Relaxed point defects in SrTa2O4 (Pmmn)

Each is one defect in a periodic cell, named by the atoms that it adds and removes. Nearby atoms may have rearranged, and its site needn't be the most stable one. Unless it was free, the lattice is the bulk crystal's, which may come from another functional.

One interstitial O atom (O65Sr16Ta32, charge -2), loosely relaxed in r2SCAN:
113
Lattice="-5.8483 0 10.126 -5.8483 0 -10.126 0 -12.6081 0" pbc="T T T"
O -5.834 -10.773 -10.077
Ta -5.86 -9.453 -8.391
O -7.32 -10.753 -7.557
O -7.318 -8.164 -7.559
O -4.432 -4.495 -7.612
O -4.356 -10.708 -7.535
O -4.426 -8.113 -7.513
Ta -5.85 -3.163 -6.791
Sr -7.319 -6.253 -6.082
Sr -7.32 -0.062 -6.079
Ta -7.319 -9.465 -5.866
Ta -4.392 -9.431 -5.87
O -5.853 -4.499 -5.093
O -5.837 -1.813 -5.089
O -8.785 -10.8 -5.028
O -5.855 -10.801 -5.028
O -8.758 -8.114 -5.033
O -5.88 -8.114 -5.033
O -2.934 -8.08 -4.996
O -2.961 -4.524 -5.048
Ta -4.395 -3.159 -4.254
Ta -7.319 -3.16 -4.248
Sr -4.301 -12.55 -4.055
Sr -4.436 -6.359 -4.052
Ta -8.774 -9.444 -3.329
Ta -5.864 -9.444 -3.329
Ta -2.92 -9.449 -3.318
O -7.319 -4.496 -2.628
O -4.376 -4.466 -2.566
O -7.319 -1.907 -2.57
O -4.404 -1.865 -2.559
O -1.471 -10.763 -2.478
O -10.238 -10.739 -2.467
O -7.32 -10.71 -2.483
O -4.402 -10.74 -2.468
O -1.471 -8.157 -2.486
O -10.254 -8.136 -2.475
O -7.319 -8.122 -2.528
O -4.384 -8.136 -2.477
Ta -8.79 -3.203 -1.74
Ta -5.848 -3.203 -1.741
Ta -2.938 -3.149 -1.724
Sr -7.319 -6.239 -1.009
Sr -1.47 -6.246 -1.023
Sr -7.318 -0.049 -0.967
Ta -1.471 -9.46 -0.794
Ta -10.25 -9.414 -0.812
Ta -7.32 -9.385 -0.816
Ta -4.387 -9.414 -0.814
Sr -1.474 -0.05 -0.846
O -8.788 -1.944 -0.066
O -5.849 -1.944 -0.067
O -2.957 -10.772 0.049
O -8.779 -10.643 0.008
O -5.859 -10.642 0.008
O -2.9 -8.102 0.033
O -0.041 -8.102 0.034
O -8.78 -8.046 0.01
O -5.858 -8.046 0.009
O -8.816 -4.551 -0.04
O -5.823 -4.551 -0.041
O -2.932 -4.504 -0.03
O -11.676 -1.84 -0.015
O -2.961 -1.841 -0.015
Ta -10.247 -3.192 0.808
Ta -7.319 -3.242 0.818
Ta -4.391 -3.192 0.807
Ta -1.471 -3.159 0.821
Sr -10.266 -6.364 1.007
Sr -4.373 -6.363 1.005
Sr -9.795 -12.569 1.101
Sr -4.856 -12.569 1.114
O -7.319 -12.606 1.318
Ta -2.93 -9.452 1.735
Ta -8.771 -9.355 1.738
Ta -5.868 -9.354 1.738
O -7.318 -4.575 2.469
O -4.358 -4.495 2.513
O -1.47 -4.46 2.477
O -7.318 -2.098 2.543
O -10.213 -1.909 2.509
O -4.424 -1.91 2.51
O -1.47 -1.865 2.477
O -4.434 -10.705 2.591
O -7.318 -10.528 2.621
O -4.363 -8.111 2.612
O -7.32 -8.046 2.586
Ta -8.791 -3.252 3.347
Ta -5.845 -3.251 3.346
Ta -2.94 -3.163 3.334
Sr -7.325 -0.043 3.689
Sr -7.319 -6.237 4.146
Ta -7.319 -9.376 4.284
Ta -4.398 -9.43 4.255
O -2.937 -4.498 5.034
O -8.778 -1.848 5.003
O -5.859 -1.848 5.002
O -2.952 -1.814 5.036
O -8.76 -10.754 5.078
O -5.88 -10.752 5.077
O -5.856 -8.079 5.13
O -5.828 -4.524 5.077
Ta -7.319 -3.151 5.886
Ta -4.394 -3.159 5.872
Sr -4.491 -12.548 6.07
Sr -4.355 -6.359 6.075
Ta -5.869 -9.449 6.807
O -7.318 -4.442 7.542
O -4.413 -4.466 7.56
O -4.384 -1.865 7.566
O -7.318 -1.831 7.561
Ta -5.85 -3.148 8.401
O -5.858 -4.504 10.096

Sr in place of one Ta atom (O64Sr17Ta31, charge +1), loosely relaxed in r2SCAN:
112
Lattice="-5.8483 0 10.126 -5.8483 0 -10.126 0 -12.6081 0" pbc="T T T"
Ta -5.814 -9.462 -8.563
O -7.187 -10.69 -7.477
O -7.186 -8.234 -7.477
Ta -5.84 -3.157 -6.807
Sr -7.316 -6.232 -6.063
Sr -7.315 -0.083 -6.064
Sr -4.445 -9.462 -5.909
Ta -7.411 -9.462 -5.725
O -5.834 -4.491 -5.102
O -5.834 -1.823 -5.102
O -6.072 -10.834 -4.855
O -6.071 -8.089 -4.856
Ta -7.309 -3.157 -4.256
Ta -4.387 -3.157 -4.264
Sr -4.39 -12.544 -4.042
Sr -4.389 -6.378 -4.042
Ta -8.804 -9.461 -3.283
Ta -2.851 -9.461 -3.281
Ta -5.929 -9.461 -3.233
O -7.308 -4.456 -2.602
O -4.386 -4.456 -2.568
O -7.308 -1.858 -2.602
O -4.386 -1.858 -2.569
O -10.242 -10.781 -2.464
O -1.438 -10.748 -2.456
O -1.437 -8.174 -2.456
O -10.241 -8.142 -2.464
O -7.346 -10.746 -2.436
O -4.394 -10.743 -2.447
O -7.346 -8.176 -2.435
O -4.393 -8.178 -2.447
Ta -8.775 -3.157 -1.742
Ta -5.838 -3.157 -1.742
Ta -2.934 -3.157 -1.742
Sr -7.282 -6.229 -1.01
Sr -1.487 -6.227 -1.018
Sr -7.282 -0.085 -1.01
Sr -1.487 -0.087 -1.018
Ta -10.222 -9.461 -0.854
Ta -7.302 -9.461 -0.781
Ta -4.376 -9.461 -0.789
Ta -1.476 -9.461 -0.8
O -8.744 -10.797 -0.005
O -0.018 -10.793 -0.023
O -8.743 -8.125 -0.005
O -0.017 -8.129 -0.023
O -8.775 -4.486 -0.045
O -5.828 -4.491 -0.034
O -2.943 -4.492 -0.034
O -8.774 -1.828 -0.045
O -5.828 -1.823 -0.033
O -2.942 -1.822 -0.034
O -5.843 -10.788 0.066
O -2.905 -10.791 0.079
O -5.843 -8.134 0.066
O -2.904 -8.131 0.079
Ta -10.234 -3.157 0.799
Ta -7.306 -3.157 0.809
Ta -4.385 -3.157 0.806
Ta -1.466 -3.157 0.808
Sr -10.224 -6.312 0.918
Sr -10.224 -0.002 0.918
Sr -4.389 -12.572 1.025
Sr -4.389 -6.351 1.025
Ta -8.747 -9.462 1.629
Ta -5.852 -9.461 1.766
Ta -2.876 -9.461 1.778
O -10.239 -10.763 2.331
O -10.239 -8.16 2.33
O -10.235 -4.453 2.486
O -7.309 -4.455 2.463
O -4.386 -4.451 2.502
O -1.464 -4.456 2.461
O -10.235 -1.861 2.486
O -7.31 -1.859 2.462
O -4.386 -1.863 2.502
O -1.464 -1.859 2.461
O -4.358 -10.755 2.601
O -7.342 -10.73 2.583
O -7.341 -8.193 2.583
O -4.357 -8.167 2.601
Ta -8.781 -3.157 3.319
Ta -5.843 -3.157 3.326
Ta -2.93 -3.157 3.326
Sr -7.312 -6.245 4.057
Sr -7.312 -0.069 4.057
Ta -7.259 -9.461 4.326
Ta -4.397 -9.461 4.259
O -8.789 -4.491 5.025
O -5.837 -4.491 5.028
O -2.94 -4.491 5.03
O -8.789 -1.823 5.024
O -5.837 -1.824 5.028
O -2.94 -1.823 5.03
O -5.826 -10.79 5.114
O -2.969 -10.79 5.133
O -5.826 -8.132 5.114
O -2.968 -8.133 5.133
O -8.594 -10.818 5.236
O -8.594 -8.105 5.235
Ta -7.314 -3.157 5.869
Ta -4.387 -3.157 5.867
Sr -4.399 -12.583 6.084
Sr -4.4 -6.339 6.084
Ta -5.837 -9.461 6.819
O -7.313 -4.455 7.523
O -7.312 -1.859 7.523
O -4.387 -4.45 7.565
O -4.387 -1.865 7.565
Ta -5.844 -3.157 8.384
O -5.844 -4.488 10.081
O -5.844 -1.826 10.081

Sr in place of one Ta atom (O64Sr17Ta31, charge -1, atomic moments summing to 1.3 μB), loosely relaxed in r2SCAN:
112
Lattice="-5.8483 0 10.126 -5.8483 0 -10.126 0 -12.6081 0" pbc="T T T"
O -5.864 -8.138 -10.097
Ta -5.938 -9.457 -8.332
O -4.619 -10.826 -7.434
O -4.619 -8.088 -7.435
Ta -5.832 -3.153 -6.803
Sr -7.275 -6.258 -6.091
Sr -7.274 -0.048 -6.091
Ta -7.336 -9.457 -5.853
Ta -4.415 -9.457 -5.844
O -5.829 -4.486 -5.099
O -5.828 -1.82 -5.099
O -8.762 -10.816 -5.039
O -5.894 -10.806 -5
O -2.913 -10.796 -4.999
O -8.761 -8.098 -5.039
O -5.893 -8.108 -5
O -2.912 -8.118 -4.999
Ta -7.304 -3.153 -4.257
Ta -4.382 -3.153 -4.258
Sr -4.39 -12.538 -4.063
Sr -4.389 -6.376 -4.063
Ta -8.771 -9.457 -3.372
Ta -5.86 -9.457 -3.348
Ta -2.924 -9.457 -3.322
O -7.306 -10.76 -2.555
O -7.306 -8.154 -2.555
O -4.382 -4.451 -2.566
O -7.306 -4.447 -2.601
O -7.305 -1.859 -2.601
O -4.382 -1.855 -2.566
O -4.395 -10.758 -2.464
O -1.472 -10.754 -2.49
O -4.395 -8.156 -2.464
O -1.472 -8.16 -2.489
Ta -8.775 -3.153 -1.737
Ta -5.836 -3.153 -1.736
Ta -2.93 -3.153 -1.734
Sr -7.307 -6.255 -1.038
Sr -1.462 -6.252 -1.005
Sr -7.307 -0.051 -1.038
Sr -1.462 -0.054 -1.005
Ta -10.249 -9.457 -0.913
Ta -7.326 -9.457 -0.903
Ta -4.398 -9.457 -0.816
Ta -1.469 -9.457 -0.803
O -8.793 -10.867 -0.223
O -8.793 -8.047 -0.223
O -5.884 -10.773 0.025
O -2.925 -10.798 0.021
O -0.016 -10.776 0.029
O -5.883 -8.141 0.025
O -2.924 -8.116 0.021
O -8.775 -4.485 -0.035
O -5.833 -4.486 -0.033
O -2.935 -4.491 -0.031
O -8.775 -1.821 -0.035
O -5.832 -1.82 -0.033
O -2.934 -1.815 -0.031
Ta -10.226 -3.153 0.801
Ta -7.306 -3.153 0.814
Ta -4.382 -3.153 0.804
Ta -1.456 -3.153 0.81
Sr -10.225 -12.516 1.013
Sr -4.42 -12.539 1.02
Sr -10.224 -6.398 1.013
Sr -4.42 -6.375 1.021
Sr -8.767 -9.457 1.72
Ta -2.924 -9.457 1.726
Ta -5.788 -9.457 1.797
O -7.306 -4.451 2.476
O -10.227 -4.448 2.491
O -4.381 -4.448 2.497
O -1.456 -4.449 2.465
O -10.227 -1.858 2.491
O -7.305 -1.855 2.476
O -4.381 -1.858 2.497
O -1.455 -1.857 2.465
O -4.332 -10.759 2.606
O -1.525 -10.753 2.572
O -4.332 -8.155 2.606
O -1.525 -8.161 2.572
O -7.081 -10.804 2.658
O -7.081 -8.11 2.658
Ta -8.776 -3.153 3.328
Ta -5.837 -3.153 3.329
Ta -2.925 -3.153 3.324
Sr -7.309 -6.258 4.085
Sr -7.309 -0.047 4.085
Ta -7.288 -9.457 4.294
Ta -4.373 -9.457 4.264
O -8.785 -4.482 5.036
O -5.83 -4.485 5.033
O -2.925 -4.488 5.023
O -8.785 -1.823 5.036
O -5.829 -1.821 5.033
O -2.924 -1.818 5.023
O -5.841 -10.81 5.122
O -5.841 -8.104 5.122
Ta -7.307 -3.153 5.877
Ta -4.379 -3.153 5.864
Sr -4.369 -12.557 6.055
Sr -4.369 -6.357 6.055
Ta -5.872 -9.457 6.775
O -7.306 -4.451 7.535
O -7.306 -1.854 7.535
O -4.412 -10.751 7.598
O -4.412 -8.163 7.598
O -4.38 -4.448 7.558
O -4.38 -1.858 7.558
Ta -5.833 -3.153 8.391
O -5.83 -4.491 10.092
O -5.83 -1.816 10.092

Sr in place of one Ta atom (O64Sr17Ta31, charge -3), loosely relaxed in r2SCAN:
112
Lattice="-5.8483 0 10.126 -5.8483 0 -10.126 0 -12.6081 0" pbc="T T T"
Ta -5.909 -9.466 -8.383
O -4.614 -10.875 -7.399
O -4.609 -8.061 -7.402
Ta -5.832 -3.16 -6.802
Sr -7.274 -6.286 -6.093
Sr -7.27 -0.031 -6.095
Ta -7.332 -9.463 -5.861
Ta -4.429 -9.464 -5.849
O -5.832 -4.491 -5.098
O -2.939 -4.488 -5.089
O -5.83 -1.828 -5.098
O -2.938 -1.832 -5.089
O -8.759 -10.822 -5.033
O -5.907 -10.823 -4.987
O -2.907 -10.809 -5.001
O -8.758 -8.103 -5.032
O -5.907 -8.103 -4.988
O -2.907 -8.12 -5.002
Ta -7.305 -3.159 -4.253
Ta -4.384 -3.16 -4.258
Sr -4.395 -12.525 -4.07
Sr -4.394 -6.403 -4.071
Ta -8.772 -9.463 -3.346
Ta -5.874 -9.463 -3.336
Ta -2.92 -9.464 -3.334
O -7.309 -10.778 -2.551
O -7.309 -8.148 -2.551
O -7.307 -4.453 -2.593
O -4.384 -4.458 -2.567
O -7.306 -1.866 -2.593
O -4.383 -1.861 -2.567
O -4.391 -10.768 -2.474
O -1.473 -10.766 -2.501
O -4.39 -8.159 -2.474
O -1.473 -8.161 -2.5
Ta -8.776 -3.159 -1.732
Ta -5.838 -3.159 -1.732
Ta -2.931 -3.16 -1.732
Sr -7.305 -6.294 -1.025
Sr -1.467 -6.278 -1.001
Sr -7.302 -0.026 -1.026
Sr -1.471 -0.041 -1.003
Ta -7.309 -9.463 -0.855
Ta -10.262 -9.465 -0.85
Ta -4.394 -9.463 -0.821
Ta -1.474 -9.464 -0.809
O -8.782 -10.899 -0.196
O -8.781 -8.033 -0.192
O -5.843 -10.806 0.006
O -2.924 -10.812 0.023
O -0.065 -10.815 0.009
O -5.844 -8.12 0.006
O -2.923 -8.115 0.022
O -0.062 -8.115 0.01
O -8.775 -4.488 -0.033
O -5.834 -4.49 -0.029
O -2.936 -4.496 -0.029
O -8.774 -1.831 -0.032
O -5.833 -1.83 -0.028
O -2.936 -1.823 -0.029
Ta -10.228 -3.16 0.802
Ta -7.308 -3.16 0.816
Ta -4.384 -3.159 0.807
Ta -1.458 -3.16 0.811
Sr -10.225 -12.472 1.013
Sr -4.425 -12.52 1.037
Sr -10.222 -6.46 1.017
Sr -4.422 -6.406 1.033
Sr -8.763 -9.47 1.739
Ta -5.806 -9.462 1.745
Ta -2.921 -9.462 1.74
O -10.23 -4.455 2.489
O -7.306 -4.455 2.481
O -4.382 -4.453 2.5
O -1.458 -4.454 2.47
O -10.229 -1.865 2.489
O -7.306 -1.865 2.482
O -4.382 -1.866 2.5
O -1.457 -1.865 2.469
O -4.329 -10.777 2.615
O -1.525 -10.774 2.568
O -1.521 -8.153 2.569
O -4.33 -8.145 2.615
O -7.069 -10.84 2.66
O -7.076 -8.09 2.66
Ta -8.779 -3.16 3.328
Ta -5.838 -3.159 3.333
Ta -2.926 -3.159 3.328
Sr -7.31 -6.288 4.087
Sr -7.312 -0.033 4.087
Ta -7.268 -9.463 4.29
Ta -4.372 -9.462 4.26
O -5.831 -4.49 5.036
O -2.924 -4.494 5.026
O -5.831 -1.829 5.036
O -2.922 -1.824 5.026
O -5.832 -10.828 5.13
O -5.832 -8.096 5.131
Ta -7.308 -3.16 5.878
Ta -4.379 -3.159 5.866
Sr -4.358 -12.542 6.06
Sr -4.359 -6.384 6.062
Ta -5.855 -9.463 6.79
O -7.308 -4.458 7.538
O -7.308 -1.861 7.537
O -4.409 -10.772 7.613
O -4.409 -8.154 7.615
O -4.382 -4.453 7.558
O -4.382 -1.865 7.558
Ta -5.836 -3.159 8.393
O -5.835 -4.494 10.092
O -5.835 -1.825 10.092

Sr in place of one Ta atom (O64Sr17Ta31, charge -2, atomic moments summing to 0.7 μB), loosely relaxed in r2SCAN:
112
Lattice="-5.8483 0 10.126 -5.8483 0 -10.126 0 -12.6081 0" pbc="T T T"
Ta -5.914 -9.465 -8.389
O -4.623 -10.848 -7.399
O -4.621 -8.083 -7.4
Ta -5.832 -3.16 -6.802
Sr -7.281 -6.275 -6.092
Sr -7.279 -0.044 -6.093
Ta -7.343 -9.464 -5.857
Ta -4.484 -9.464 -5.856
O -5.83 -4.494 -5.097
O -5.83 -1.826 -5.097
O -8.76 -10.823 -5.027
O -5.911 -10.811 -4.982
O -2.914 -10.788 -5.042
O -8.76 -8.104 -5.027
O -5.91 -8.115 -4.982
O -2.914 -8.14 -5.042
Ta -7.303 -3.16 -4.252
Ta -4.383 -3.159 -4.258
Sr -4.39 -12.537 -4.07
Sr -4.389 -6.39 -4.07
Ta -8.774 -9.463 -3.343
Ta -5.876 -9.463 -3.322
Ta -2.923 -9.464 -3.343
O -7.305 -4.453 -2.593
O -4.382 -4.458 -2.568
O -7.305 -1.866 -2.593
O -4.382 -1.86 -2.568
O -7.31 -10.774 -2.543
O -4.386 -10.766 -2.481
O -1.48 -10.763 -2.509
O -7.31 -8.153 -2.543
O -4.386 -8.161 -2.481
O -1.48 -8.164 -2.508
Ta -8.775 -3.159 -1.731
Ta -5.835 -3.159 -1.732
Ta -2.931 -3.16 -1.733
Sr -7.306 -6.283 -1.022
Sr -1.47 -6.269 -1.006
Sr -1.472 -0.05 -1.007
Sr -7.306 -0.036 -1.023
Ta -7.303 -9.463 -0.854
Ta -10.267 -9.464 -0.85
Ta -4.391 -9.463 -0.826
Ta -1.477 -9.464 -0.815
O -8.784 -10.882 -0.19
O -8.783 -8.048 -0.188
O -5.842 -10.804 0.006
O -2.924 -10.807 0.021
O -0.064 -10.812 0.007
O -5.842 -8.123 0.007
O -2.923 -8.12 0.021
O -0.062 -8.117 0.007
O -8.776 -4.49 -0.03
O -5.833 -4.49 -0.029
O -2.935 -4.495 -0.03
O -8.776 -1.829 -0.031
O -5.832 -1.829 -0.029
O -2.934 -1.824 -0.03
Ta -10.228 -3.16 0.803
Ta -7.306 -3.159 0.816
Ta -4.382 -3.159 0.807
Ta -1.457 -3.16 0.812
Sr -10.234 -12.488 1.01
Sr -4.415 -12.532 1.029
Sr -10.233 -6.442 1.012
Sr -4.414 -6.395 1.028
Sr -8.766 -9.466 1.724
Ta -5.803 -9.463 1.742
Ta -2.922 -9.463 1.738
O -10.229 -4.457 2.491
O -7.304 -4.455 2.48
O -4.381 -4.453 2.5
O -1.457 -4.454 2.469
O -10.229 -1.863 2.49
O -7.304 -1.863 2.48
O -4.381 -1.866 2.5
O -1.456 -1.865 2.469
O -4.334 -10.776 2.612
O -1.52 -10.77 2.569
O -4.334 -8.151 2.612
O -1.519 -8.157 2.569
O -7.074 -10.816 2.681
O -7.076 -8.112 2.68
Ta -8.778 -3.159 3.328
Ta -5.835 -3.159 3.333
Ta -2.925 -3.159 3.329
Sr -7.298 -6.268 4.087
Sr -7.299 -0.052 4.086
Ta -7.226 -9.463 4.288
Ta -4.363 -9.464 4.264
O -8.784 -4.49 5.037
O -5.827 -4.491 5.037
O -2.923 -4.494 5.028
O -8.784 -1.829 5.036
O -5.826 -1.828 5.037
O -2.922 -1.825 5.028
O -5.828 -10.817 5.139
O -5.828 -8.11 5.139
Ta -7.305 -3.159 5.877
Ta -4.377 -3.159 5.869
Sr -4.357 -12.552 6.07
Sr -4.358 -6.374 6.071
Ta -5.851 -9.463 6.804
O -7.307 -4.457 7.536
O -7.307 -1.862 7.536
O -4.408 -10.768 7.62
O -4.408 -8.158 7.621
O -4.38 -4.453 7.562
O -4.38 -1.865 7.561
Ta -5.834 -3.159 8.394
O -5.834 -4.496 10.093
O -5.834 -1.824 10.093

Sr in place of one O atom (O63Sr17Ta32, charge +2), loosely relaxed in r2SCAN:
112
Lattice="-5.8483 0 10.126 -5.8483 0 -10.126 0 -12.6081 0" pbc="T T T"
O -5.865 -10.773 -10.089
Ta -5.841 -9.431 -8.392
O -4.433 -4.483 -7.661
O -7.305 -10.7 -7.557
O -7.25 -8.094 -7.569
O -4.375 -10.732 -7.543
O -4.362 -8.091 -7.537
Ta -5.87 -3.105 -6.792
Sr -7.32 -0.019 -6.069
Sr -4.982 -6.206 -5.978
Ta -4.378 -9.465 -5.874
Ta -7.301 -9.415 -5.863
O -8.769 -10.759 -5.054
O -2.984 -4.607 -5.12
O -2.954 -1.872 -5.096
O -5.841 -1.779 -5.098
O -5.861 -10.782 -5.043
O -5.835 -8.168 -5.005
O -8.782 -8.097 -4.998
O -2.941 -8.066 -5.041
Ta -4.436 -3.182 -4.269
Ta -7.333 -3.119 -4.263
Sr -4.392 -12.562 -4.059
Ta -8.763 -9.465 -3.335
Ta -5.852 -9.463 -3.338
Ta -2.919 -9.464 -3.339
Sr -3.136 -6.276 -3.257
O -7.349 -4.382 -2.616
O -4.394 -1.869 -2.578
O -7.32 -1.816 -2.611
O -7.306 -10.765 -2.515
O -4.376 -10.759 -2.476
O -10.248 -10.748 -2.483
O -1.454 -10.725 -2.498
O -7.313 -8.199 -2.509
O -4.391 -8.169 -2.49
O -1.488 -8.089 -2.48
O -4.456 -4.457 -2.549
O -1.481 -4.531 -2.544
O -10.224 -8.167 -2.441
Ta -5.865 -3.125 -1.75
Ta -2.959 -3.161 -1.722
Ta -8.801 -3.1 -1.741
Sr -7.278 -6.237 -1.187
Sr -7.302 -0.051 -1.001
Sr -1.475 -0.05 -1.034
Ta -10.224 -9.474 -0.815
Ta -7.303 -9.48 -0.82
Ta -4.383 -9.458 -0.824
Ta -1.457 -9.435 -0.805
Sr -1.332 -6.239 -0.698
O -8.776 -4.456 -0.068
O -5.873 -4.465 -0.064
O -8.755 -10.801 0.034
O -5.843 -10.787 0.039
O -2.901 -10.763 0.037
O -11.667 -8.118 0.036
O -8.725 -8.142 -0.004
O -5.885 -8.136 -0.011
O -2.912 -8.078 0.016
O -11.661 -4.454 -0.005
O -2.956 -4.504 -0.014
O -8.794 -1.794 -0.02
O -5.838 -1.811 -0.024
O -2.953 -1.82 -0.033
Sr -10.078 -6.356 0.824
Sr -4.549 -6.35 0.792
Ta -4.402 -3.153 0.804
Ta -10.241 -3.129 0.802
Ta -7.323 -3.138 0.804
Ta -1.476 -3.132 0.823
Sr -10.252 -12.542 1.016
Sr -4.371 -12.537 1.031
Ta -8.747 -9.452 1.723
Ta -5.848 -9.434 1.723
Ta -2.902 -9.411 1.725
O -7.323 -4.458 2.438
O -7.306 -8.152 2.536
O -4.367 -4.5 2.5
O -1.462 -4.428 2.506
O -10.227 -1.856 2.51
O -7.326 -1.884 2.489
O -4.423 -1.867 2.495
O -1.491 -1.816 2.463
O -7.29 -10.732 2.568
O -4.37 -10.699 2.585
O -4.371 -8.052 2.574
Ta -8.798 -3.185 3.33
Ta -5.855 -3.169 3.331
Ta -2.946 -3.114 3.337
Sr -2.677 -6.308 3.456
Sr -7.141 -6.252 3.94
Sr -7.333 -0.06 4.044
Ta -4.387 -9.423 4.249
Ta -7.305 -9.431 4.252
O -5.828 -4.504 5.043
O -2.958 -4.438 5.039
O -5.881 -1.838 5.03
O -2.965 -1.784 5.025
O -8.745 -10.782 5.083
O -5.864 -10.756 5.088
O -5.854 -8.086 5.107
Ta -7.334 -3.194 5.88
Ta -4.413 -3.131 5.875
Sr -4.402 -12.533 6.058
Sr -4.401 -6.344 6.23
Ta -5.858 -9.431 6.797
O -7.345 -1.89 7.53
O -4.396 -4.413 7.587
O -4.437 -1.832 7.562
Ta -5.86 -3.145 8.402
O -5.858 -1.804 10.095

Sr in place of one O atom (O63Sr17Ta32, charge -2, atomic moments summing to 1 μB), loosely relaxed in r2SCAN:
112
Lattice="-5.8483 0 10.126 -5.8483 0 -10.126 0 -12.6081 0" pbc="T T T"
O -5.859 -10.811 -10.104
Ta -5.838 -9.483 -8.389
O -4.458 -4.407 -7.658
O -7.306 -10.76 -7.555
O -7.257 -8.179 -7.557
O -4.368 -10.784 -7.537
O -4.382 -8.177 -7.544
Ta -5.895 -3.055 -6.814
Sr -5.068 -6.125 -6.007
Sr -7.318 -0.046 -6.036
Ta -7.297 -9.454 -5.863
Ta -4.373 -9.503 -5.874
O -5.841 -1.774 -5.084
O -8.767 -10.786 -5.043
O -5.862 -10.826 -5.04
O -5.819 -8.221 -5.013
O -8.775 -8.119 -5.012
O -2.928 -8.139 -5.023
Ta -7.315 -3.162 -4.287
Ta -4.412 -3.169 -4.236
Sr -4.382 -12.591 -4.079
Ta -8.763 -9.474 -3.332
Ta -5.844 -9.502 -3.336
Ta -2.917 -9.508 -3.334
Sr -3.293 -6.268 -3.238
O -7.35 -4.39 -2.59
O -7.318 -1.812 -2.621
O -10.239 -10.768 -2.481
O -7.314 -10.784 -2.516
O -4.379 -10.821 -2.466
O -4.393 -8.25 -2.499
O -10.221 -8.173 -2.457
O -7.304 -8.214 -2.505
O -1.492 -8.123 -2.483
O -1.489 -4.485 -2.545
O -4.423 -4.374 -2.493
O -4.405 -1.816 -2.537
Ta -8.794 -3.097 -1.747
Ta -5.865 -3.101 -1.743
Ta -2.946 -3.105 -1.71
Sr -7.246 -6.236 -1.161
Sr -7.296 -0.063 -1.015
Sr -1.475 -0.054 -1.023
Ta -10.222 -9.485 -0.817
Ta -7.301 -9.491 -0.814
Ta -4.377 -9.503 -0.821
Ta -1.454 -9.467 -0.807
Sr -1.365 -6.238 -0.679
O -8.778 -4.441 -0.061
O -8.748 -10.821 0.025
O -5.853 -10.819 0.039
O -2.893 -10.816 0.035
O -11.667 -8.167 0.042
O -8.731 -8.16 0.008
O -5.871 -8.163 -0.001
O -2.906 -8.171 0.034
O -11.671 -4.4 -0.016
O -5.877 -4.44 -0.046
O -2.937 -4.408 -0.004
O -8.789 -1.764 -0.034
O -5.847 -1.774 -0.013
O -2.967 -1.753 -0.025
Sr -4.46 -6.335 0.722
Ta -10.243 -3.096 0.801
Ta -7.33 -3.117 0.809
Ta -4.403 -3.117 0.816
Ta -1.48 -3.068 0.812
Sr -10.104 -6.334 0.9
Sr -10.238 -12.547 0.992
Sr -4.38 -12.542 1.028
Ta -8.75 -9.478 1.73
Ta -5.841 -9.456 1.73
Ta -2.902 -9.463 1.731
O -1.52 -1.739 2.44
O -7.302 -8.183 2.543
O -4.371 -4.477 2.491
O -7.337 -4.421 2.45
O -1.48 -4.348 2.47
O -10.203 -1.79 2.499
O -7.326 -1.841 2.478
O -4.437 -1.817 2.512
O -7.286 -10.762 2.559
O -4.375 -10.739 2.6
O -4.358 -8.09 2.563
Ta -8.819 -3.139 3.336
Ta -5.862 -3.144 3.326
Ta -2.948 -3.075 3.329
Sr -2.589 -6.278 3.394
Sr -7.242 -6.243 3.931
Sr -7.321 -0.067 4.045
Ta -7.302 -9.457 4.254
Ta -4.382 -9.439 4.25
O -8.788 -4.521 5.019
O -5.842 -4.489 5.038
O -2.985 -4.439 5.016
O -8.785 -1.82 5.018
O -5.862 -1.801 5.033
O -2.968 -1.765 5.034
O -8.735 -10.827 5.081
O -5.859 -10.784 5.086
O -5.854 -8.097 5.103
Ta -7.329 -3.159 5.878
Ta -4.408 -3.12 5.866
Sr -4.403 -12.543 6.055
Sr -4.397 -6.333 6.196
Ta -5.854 -9.447 6.798
O -7.328 -1.84 7.519
O -7.287 -10.762 7.622
O -4.398 -4.404 7.577
O -4.419 -1.814 7.56
Ta -5.859 -3.12 8.392
O -5.839 -1.755 10.08
